Relaxed surfaces of NiB4 (R-3m)

Miller indices refer to the conventional cell with roughly a = 2.9 Å, c = 15.2 Å. A slab's termination, or an adsorbate's site, needn't be the most stable one. Unless it was free, the lattice is the bulk crystal's, which may come from another functional.

A (10-11) slab with N added as an adsorbate (24 B, 1 N and 6 Ni atoms), relaxed in RPBE with the first 16 atoms held:
31
Lattice="1.4615 5.1288 0 -5.846 0 0 0 0 20.2208" pbc="T T F"
B -2.923 3.719 5.761
B 0 3.719 5.761
B -2.923 2.106 6.097
B 0 2.106 6.097
Ni -4.385 5.096 6.341
Ni -1.462 5.096 6.341
B -4.385 3.057 6.656
B -1.462 3.057 6.656
B -4.385 1.37 6.891
B -1.462 1.37 6.891
B -4.385 4.146 8.218
B -1.462 4.146 8.218
B -4.385 2.481 8.565
B -1.462 2.481 8.565
Ni -4.385 0.416 8.86
Ni -1.462 0.416 8.86
B 0.008 3.488 9.139
B -2.932 3.46 9.204
B -2.931 1.821 9.493
B 0.005 1.812 9.461
B -0.029 4.267 10.797
B -2.962 2.87 11.005
Ni -0.17 0.863 11.194
Ni -2.807 0.746 11.312
B -1.506 3.85 11.656
B -0.05 2.833 11.826
B -4.334 1.987 11.863
B -1.583 2.212 11.866
B -4.414 3.71 11.865
B -4.316 0.314 12.486
N -3.977 4.747 12.797

A (10-11) slab with N added as an adsorbate (24 B, 1 N and 6 Ni atoms), relaxed in RPBE with the first 16 atoms held:
31
Lattice="1.4615 5.1288 0 -5.846 0 0 0 0 20.2208" pbc="T T F"
B -2.923 3.719 5.761
B 0 3.719 5.761
B -2.923 2.106 6.097
B 0 2.106 6.097
Ni -4.385 5.096 6.341
Ni -1.462 5.096 6.341
B -4.385 3.057 6.656
B -1.462 3.057 6.656
B -4.385 1.37 6.891
B -1.462 1.37 6.891
B -4.385 4.146 8.218
B -1.462 4.146 8.218
B -4.385 2.481 8.565
B -1.462 2.481 8.565
Ni -4.385 0.416 8.86
Ni -1.462 0.416 8.86
B -0.001 3.476 9.158
B -2.913 3.495 9.263
B -2.939 1.832 9.52
B 0.011 1.808 9.455
B 0.019 4.513 10.767
B -0.026 2.866 10.893
B -2.965 4.529 11.013
B -2.913 2.864 11.121
Ni -2.849 0.81 11.249
Ni -0.072 0.791 11.2
B -1.421 3.867 11.678
B -4.436 3.763 11.759
B -1.398 2.18 12.036
B 0.304 3.439 12.933
N -1.039 3.165 13.174

A (10-11) slab (24 B and 6 Ni atoms), relaxed in RPBE with the first 16 atoms held:
30
Lattice="1.4615 5.1288 0 -5.846 0 0 0 0 20.2208" pbc="T T F"
B -2.923 3.719 5.761
B 0 3.719 5.761
B -2.923 2.106 6.097
B 0 2.106 6.097
Ni -4.385 5.096 6.341
Ni -1.462 5.096 6.341
B -4.385 3.057 6.656
B -1.462 3.057 6.656
B -4.385 1.37 6.891
B -1.462 1.37 6.891
B -4.385 4.146 8.218
B -1.462 4.146 8.218
B -4.385 2.481 8.565
B -1.462 2.481 8.565
Ni -4.385 0.416 8.86
Ni -1.462 0.416 8.86
B -0.005 3.478 9.161
B -2.917 3.481 9.259
B 0.012 1.795 9.416
B -2.931 1.825 9.536
B 0.031 2.806 10.827
B 0.071 4.49 10.82
B -2.974 4.516 11.022
Ni -0.017 0.77 11.211
B -2.868 2.85 11.188
Ni -2.788 0.797 11.271
B -1.43 3.891 11.665
B -4.445 3.707 11.798
B -1.323 2.239 11.996
B -0.016 3.206 12.57

A (11-23) slab with N added as an adsorbate (48 B, 1 N and 12 Ni atoms), relaxed in RPBE with the first 35 atoms held:
61
Lattice="6.7475 0 0 0.4163 7.9021 0 0 0 22.4045" pbc="T T F"
Ni 0.427 7.794 6.005
B 2.305 7.508 6.242
B 1.668 1.314 6.374
B 2.979 2.335 6.4
B 5.103 4.94 6.403
B 3.89 3.697 6.481
B 6.271 6.058 6.48
B 3.189 0.527 6.645
B 6.715 4.497 6.883
Ni 4.851 1.708 7.232
Ni 1.587 5.79 7.178
B 0.141 1.281 7.348
B 3.632 5.09 7.497
B 3.261 6.903 7.648
B 6.423 3 7.75
B 4.944 6.11 7.917
B 1.368 2.222 8.037
B 4.13 0.004 8.112
B 0.996 3.986 8.153
Ni 3.013 3.4 8.505
Ni 6.53 7.418 8.501
B 4.981 2.884 8.906
B 1.787 6.867 8.909
B 0.952 0.764 9.141
B 4.506 4.725 9.159
B 6.221 3.923 9.377
B 3.058 7.87 9.393
B 2.232 1.782 9.596
B 5.757 5.763 9.604
Ni 4.255 1.169 9.914
Ni 1.01 5.211 9.991
B 6.255 0.617 10.301
B 3.033 4.599 10.308
B 5.791 2.457 10.528
B 2.623 6.413 10.511
B 0.734 1.676 10.819
B 4.303 5.615 10.774
B 0.281 3.486 11.027
B 3.921 7.404 10.951
Ni 2.276 2.951 11.382
Ni 5.914 6.822 11.385
B 4.272 2.412 11.735
B 1.175 6.393 11.755
B 3.891 4.18 11.92
B 0.28 0.261 11.976
B 5.594 3.368 12.231
B 2.434 7.386 12.247
B 5.192 5.121 12.546
Ni 3.65 0.621 12.605
B 1.631 1.274 12.559
Ni 0.432 4.716 12.654
B 5.248 1.853 13.028
B 5.562 0.181 13.226
B 2.46 4.237 13.214
B 2.119 5.967 13.284
B 3.687 5.232 13.512
B 1.538 3.058 13.647
B 6.697 1.133 13.696
B 3.394 6.907 13.702
N 1.194 1.76 13.974
Ni 5.272 6.418 13.992

A (11-23) slab with N added as an adsorbate (48 B, 1 N and 12 Ni atoms), relaxed in RPBE with the first 35 atoms held:
61
Lattice="6.7475 0 0 0.4163 7.9021 0 0 0 22.4045" pbc="T T F"
Ni 0.427 7.794 6.005
B 2.305 7.508 6.242
B 1.668 1.314 6.374
B 2.979 2.335 6.4
B 5.103 4.94 6.403
B 3.89 3.697 6.481
B 6.271 6.058 6.48
B 3.189 0.527 6.645
B 6.715 4.497 6.883
Ni 4.851 1.708 7.232
Ni 1.587 5.79 7.178
B 0.141 1.281 7.348
B 3.632 5.09 7.497
B 3.261 6.903 7.648
B 6.423 3 7.75
B 4.944 6.11 7.917
B 1.368 2.222 8.037
B 4.13 0.004 8.112
B 0.996 3.986 8.153
Ni 3.013 3.4 8.505
Ni 6.53 7.418 8.501
B 4.981 2.884 8.906
B 1.787 6.867 8.909
B 0.952 0.764 9.141
B 4.506 4.725 9.159
B 6.221 3.923 9.377
B 3.058 7.87 9.393
B 2.232 1.782 9.596
B 5.757 5.763 9.604
Ni 4.255 1.169 9.914
Ni 1.01 5.211 9.991
B 6.255 0.617 10.301
B 3.033 4.599 10.308
B 5.791 2.457 10.528
B 2.623 6.413 10.511
B 0.746 1.666 10.78
B 4.313 5.61 10.768
B 0.283 3.491 11.038
B 3.884 7.423 11.001
Ni 2.259 2.954 11.285
Ni 5.866 6.898 11.403
B 4.248 2.416 11.789
B 1.142 6.355 11.761
B 3.872 4.172 11.893
B 0.328 0.24 11.962
B 5.589 3.394 12.183
B 2.424 7.375 12.232
B 1.617 1.289 12.41
Ni 0.347 4.775 12.619
B 5.086 5.1 12.576
Ni 3.646 0.637 12.753
B 5.339 1.899 13.037
B 2.048 5.864 13.163
B 5.629 0.217 13.275
B 0.121 1.215 13.527
B 3.552 5.031 13.599
B 3.32 6.788 13.678
Ni 5.183 6.477 13.912
B 1.52 1.904 14.086
B 2.9 3.827 14.488
N 2.21 2.778 14.878

A (10-11) slab (24 B and 6 Ni atoms), relaxed in r2SCAN:
30
Lattice="2.9034 0 0 -1.4517 5.0527 0 0 0 27.6191" pbc="T T F"
B 0 3.657 7.005
B 0 2.064 7.303
Ni 1.452 4.995 7.623
B 1.452 2.993 7.938
B 1.452 1.322 8.069
B 1.452 4.048 9.442
B 1.452 2.427 9.799
Ni 1.452 0.392 9.976
B 0 3.408 10.45
B 0 1.736 10.693
B 0 4.521 11.913
B 0 2.869 12.23
Ni 0 0.834 12.578
B 1.452 3.858 12.906
B 1.452 2.206 13.182
B 1.452 4.932 14.437
B 1.452 3.28 14.713
Ni 1.452 1.252 15.041
B 0 4.269 15.389
B 0 2.617 15.706
B 1.452 0.349 16.926
B 0 3.73 17.169
Ni 0 1.694 17.643
B 1.452 4.711 17.82
B 1.452 3.09 18.177
B 0 0.764 19.55
B 1.452 4.145 19.681
Ni 1.452 2.143 19.996
B 1.452 0.022 20.316
B 0 3.481 20.614

A (01-12) slab (24 B and 6 Ni atoms), relaxed in r2SCAN:
30
Lattice="2.9034 0 0 0 5.2571 0 0 0 28.2757" pbc="T T F"
B 0 3.036 7.277
B 1.452 2.521 7.522
Ni 1.452 4.414 8.351
B 1.452 1.156 8.799
B 0 0.131 9.27
B 1.452 2.678 9.385
B 0 1.687 9.933
Ni 0 3.68 10.561
B 0 0.365 11.22
B 0 1.945 11.747
B 1.452 4.571 11.742
B 1.452 0.899 12.293
Ni 1.452 2.86 12.942
B 1.452 4.813 13.604
B 1.452 1.144 14.143
B 0 3.758 14.133
B 0 0.089 14.672
Ni 0 2.042 15.334
B 0 4.003 15.983
B 0 0.331 16.534
B 1.452 2.958 16.528
B 1.452 4.537 17.056
Ni 1.452 1.222 17.715
B 1.452 3.215 18.343
B 0 2.224 18.891
B 1.452 4.771 19.006
B 0 3.746 19.477
Ni 0 0.488 19.925
B 0 2.381 20.754
B 1.452 1.866 20.999

A (11-23) slab (64 B and 16 Ni atoms), relaxed in r2SCAN:
80
Lattice="6.6705 0 0 0.3521 7.825 0 0 0 25.1298" pbc="T T F"
Ni 0.359 7.716 7.277
B 2.214 7.417 7.467
B 1.62 1.28 7.613
B 4.989 4.899 7.641
B 2.911 2.301 7.67
B 3.789 3.662 7.723
B 6.148 5.998 7.715
B 3.146 0.512 7.863
B 6.597 4.451 8.11
Ni 1.514 5.742 8.422
Ni 4.766 1.696 8.487
B 0.105 1.265 8.583
B 3.524 5.047 8.721
B 3.153 6.842 8.889
B 6.329 2.97 8.983
B 4.834 6.049 9.143
B 4.077 0.011 9.335
B 1.331 2.202 9.255
B 0.963 3.953 9.368
Ni 2.952 3.374 9.741
Ni 6.389 7.359 9.735
B 4.902 2.854 10.126
B 1.7 6.801 10.131
B 0.935 0.76 10.367
B 4.408 4.672 10.385
B 6.123 3.874 10.609
B 2.957 7.786 10.618
B 2.187 1.769 10.809
B 5.657 5.695 10.783
Ni 4.174 1.185 11.101
Ni 0.966 5.14 11.164
B 6.147 0.629 11.487
B 2.961 4.546 11.509
B 2.531 6.351 11.747
B 5.69 2.43 11.763
B 0.714 1.649 11.994
B 4.221 5.573 11.994
B 0.274 3.458 12.213
B 3.784 7.385 12.22
Ni 5.767 6.804 12.547
Ni 2.24 2.893 12.583
B 4.223 2.312 12.91
B 1.062 6.239 12.917
B 0.27 0.223 13.135
B 3.785 4.124 13.136
B 5.475 3.346 13.383
B 2.316 7.267 13.367
B 1.507 1.243 13.643
B 5.046 5.151 13.621
Ni 3.48 0.687 14.029
Ni 0.37 4.557 13.966
B 5.468 0.102 14.321
B 2.35 4.002 14.347
B 5.049 1.91 14.511
B 1.884 5.823 14.521
B 3.599 5.025 14.745
B 6.72 1.111 14.763
B 6.307 2.896 14.999
B 3.105 6.843 15.004
Ni 1.617 2.338 15.395
Ni 5.055 6.323 15.389
B 3.578 1.861 15.795
B 0.373 5.744 15.762
B 6.675 7.495 15.874
B 3.173 3.648 15.987
B 1.678 6.727 16.147
B 4.853 2.855 16.241
B 4.483 4.649 16.409
B 0.879 0.607 16.547
Ni 2.888 0.176 16.643
Ni 6.492 3.954 16.707
B 1.409 5.246 17.02
B 4.509 1.36 17.267
B 1.858 3.699 17.415
B 4.217 6.035 17.407
B 6.034 0.591 17.517
B 3.017 4.797 17.489
B 5.096 7.396 17.46
B 5.792 2.28 17.663
Ni 0.977 1.98 17.853

A (10-17) slab (56 B and 14 Ni atoms), relaxed in r2SCAN:
70
Lattice="5.8067 0 0 -1.4517 7.6972 0 0 0 24.5522" pbc="T T F"
B 0.445 0.204 6.955
B 3.17 7.395 6.957
B 2.915 2.549 7.306
B 4.406 1.4 7.421
B 1.41 1.488 7.379
B 0.031 2.673 7.388
Ni 1.751 5.843 7.471
Ni 4.282 5.815 7.467
B 2.95 4.241 7.583
B 0.052 4.364 7.665
B 2.879 1.444 8.459
B 0 1.567 8.55
B 1.468 4.453 8.916
B 4.379 4.454 8.909
Ni 1.431 0.008 9.024
B 2.921 3.247 9.029
Ni 4.318 0.032 9.084
B 0.022 3.327 9.077
B 1.456 6.293 9.361
B 4.352 6.288 9.378
B 1.483 3.398 10.182
B 4.355 3.407 10.18
B -0.002 6.387 10.548
Ni 2.92 1.93 10.643
B 2.909 6.385 10.584
Ni -0.005 1.953 10.665
B 1.466 5.201 10.662
B 4.351 5.197 10.669
B 1.447 0.527 11.002
B 4.369 0.517 11.044
B 0.005 5.316 11.824
B 2.91 5.306 11.845
B 0.01 0.604 12.212
B 2.905 0.612 12.184
Ni 1.448 3.873 12.249
Ni 4.372 3.866 12.247
B 0.003 7.135 12.284
B 2.914 7.127 12.312
B 0.008 2.423 12.672
B 2.91 2.433 12.651
B 1.45 7.222 13.452
B 4.373 7.212 13.494
B 1.469 2.542 13.828
B 4.354 2.538 13.834
Ni 0.018 5.786 13.831
B 0.015 1.352 13.949
B 2.911 1.353 13.912
Ni 2.899 5.809 13.853
B 1.464 4.332 14.316
B 4.337 4.341 14.314
B 4.364 1.446 15.135
B 1.468 1.451 15.118
Ni 2.953 0.009 15.412
B -0.009 4.412 15.42
Ni 0.034 0.034 15.472
B 2.899 4.492 15.468
B 1.441 3.285 15.588
B 4.352 3.286 15.58
B 0.013 6.172 15.946
B 2.94 6.295 16.037
B -0.039 3.375 16.831
B 2.87 3.498 16.913
Ni 1.538 1.924 17.029
Ni 4.068 1.896 17.025
B -0.018 5.066 17.108
B 1.414 6.339 17.075
B 4.41 6.251 17.117
B 2.904 5.19 17.19
B 2.649 0.344 17.539
B -0.432 7.535 17.541

A (10-14) slab (48 B and 12 Ni atoms), relaxed in r2SCAN with the first 20 atoms held:
60
Lattice="5.8067 0 0 0 6.0055 0 0 0 25.5666" pbc="T T F"
B 0 0.094 11.168
B 2.903 0.094 11.168
B 0 3.105 11.162
B 2.903 3.105 11.162
Ni 1.452 4.602 11.165
Ni 4.355 4.602 11.165
B 0 1.714 12.098
B 2.903 1.714 12.098
B 1.452 2.888 12.318
B 4.355 2.888 12.318
B 1.452 4.508 13.248
B 4.355 4.508 13.248
Ni 0 0 13.251
Ni 2.903 0 13.251
B 1.452 1.497 13.254
B 4.355 1.497 13.254
B 1.452 3.118 14.184
B 4.355 3.118 14.184
B 0 4.292 14.404
B 2.903 4.292 14.404
Ni 4.369 1.771 7.041
B 5.33 3.491 7.026
B 5.796 0.438 7.075
B 2.862 0.527 7.099
B 3.558 3.583 7.074
Ni 1.319 1.849 7.163
B 5.777 4.918 7.835
B 2.922 4.951 7.837
B 1.445 0.027 8.046
B 4.342 0.109 8.134
B 4.349 4.712 9.037
B 1.452 1.701 9.095
B 4.355 1.714 9.081
Ni 0.081 3.215 9.116
Ni 2.832 3.21 9.095
B 1.456 4.726 9.051
B 1.452 0.305 10.022
B 4.354 0.32 10.027
B 2.915 1.482 10.232
B 5.794 1.479 10.237
B 2.904 2.89 15.322
B 5.806 2.889 15.321
Ni 1.453 1.439 15.37
Ni 4.352 1.437 15.364
B 2.903 5.895 15.371
B 5.806 5.896 15.371
B 0 4.497 16.303
B 2.903 4.498 16.304
B 1.451 5.661 16.456
B 4.355 5.658 16.458
Ni 0 2.792 17.339
Ni 2.904 2.793 17.339
B 1.451 1.377 17.646
B 4.355 1.376 17.645
B 1.451 4.318 17.568
B 4.355 4.317 17.57
B 2.903 0.816 18.317
B 5.806 0.816 18.318
B 1.451 5.86 18.305
B 4.355 5.86 18.306

A (01-12) slab (96 B and 24 Ni atoms), relaxed in r2SCAN:
120
Lattice="7.8329 0 0 -0.7763 7.7944 0 0 0 28.2757" pbc="T T F"
B 3.834 0.194 7.108
B -0.199 3.843 7.107
B 5.53 6.118 7.234
B 6.334 4.727 7.441
B 4.067 6.782 7.443
B 2.577 1.098 7.567
B 0.826 2.681 7.568
B 2.515 2.79 7.799
Ni 4.227 2.076 8.282
Ni 1.634 4.423 8.277
Ni 6.212 0.302 8.366
Ni -0.328 6.221 8.368
B 5.381 3.713 8.727
B 3.151 5.733 8.727
B 7.589 1.825 8.8
B 1.053 7.74 8.797
B 3.505 3.885 8.919
B 0.085 0.105 9.312
B 5.863 2.004 9.299
B 6.342 4.887 9.328
B 1.402 6.041 9.295
B 4.225 6.805 9.331
B 2.87 1.055 9.407
B 0.76 2.971 9.411
B 4.557 5.045 9.807
B 6.829 3.199 9.921
B 2.497 7.117 9.921
B 1.138 1.267 9.979
Ni 4.631 0.736 10.535
Ni 0.259 4.696 10.533
Ni 2.465 2.722 10.561
Ni 5.97 6.6 10.552
B 0.242 0.276 11.229
B 5.929 2.211 11.204
B 3.73 4.133 11.201
B 1.601 6.122 11.203
B 6.301 0.46 11.726
B 4.14 2.392 11.712
B 6.982 3.398 11.742
B 1.953 4.355 11.711
B 4.783 5.297 11.65
B -0.175 6.326 11.727
B 2.679 7.283 11.737
B 1.301 1.445 11.775
B 7.351 1.64 12.287
B 5.192 3.578 12.27
B 3.033 5.523 12.269
B 0.893 7.486 12.287
Ni 2.991 1.13 12.946
Ni 6.489 5.061 12.887
Ni 4.377 6.968 12.9
Ni 0.826 3.092 12.964
B 6.448 0.641 13.585
B 4.3 2.587 13.577
B 2.134 4.537 13.581
B -0.012 6.488 13.591
B 4.672 0.823 14.101
B 7.506 1.813 14.13
B 2.518 2.781 14.125
B 5.381 3.757 14.117
B 0.335 4.737 14.12
B 3.197 5.713 14.112
B 6.043 6.681 14.106
B 1.044 7.671 14.136
B 5.727 2.006 14.646
B 0.044 0.059 14.652
B 3.582 3.957 14.656
B 1.415 5.907 14.659
Ni 1.339 1.526 15.337
Ni 7.06 3.433 15.349
Ni 4.89 5.402 15.273
Ni 2.724 7.364 15.291
B 4.822 1.008 15.949
B 6.197 6.854 15.95
B 2.683 2.971 15.968
B 0.524 4.916 15.967
B 0.191 0.24 16.511
B 3.037 1.211 16.5
B 5.891 2.168 16.51
B 3.762 4.139 16.525
B 6.566 5.096 16.495
B 1.576 6.102 16.525
B 4.414 7.049 16.461
B 0.933 3.197 16.586
B 6.25 0.424 17.008
B 4.115 2.372 17.034
B 1.985 4.361 17.035
B -0.213 6.283 17.032
Ni 7.578 1.894 17.685
Ni 5.457 3.798 17.704
Ni 3.251 5.772 17.676
Ni 1.085 7.758 17.702
B 3.219 1.378 18.316
B 6.72 5.295 18.315
B 4.578 7.227 18.258
B 1.159 3.449 18.429
B 4.956 5.523 18.826
B 2.845 7.439 18.829
B 6.407 0.594 18.925
B 1.49 1.689 18.906
B 4.313 2.453 18.941
B 7.207 3.608 18.909
B -0.148 6.49 18.937
B 2.21 4.609 19.317
B 4.663 0.754 19.44
B 5.959 6.669 19.437
B 2.565 2.761 19.509
B 0.334 4.781 19.51
Ni 0.28 0.397 19.87
Ni 6.043 2.273 19.869
Ni 4.082 4.071 19.96
Ni 1.488 6.418 19.955
B 3.2 5.704 20.438
B 4.89 5.813 20.669
B 3.139 7.396 20.67
B 1.649 1.712 20.794
B 7.214 3.768 20.796
B 0.186 2.376 21.003
B 2.658 0.506 21.128
B 5.914 4.651 21.13
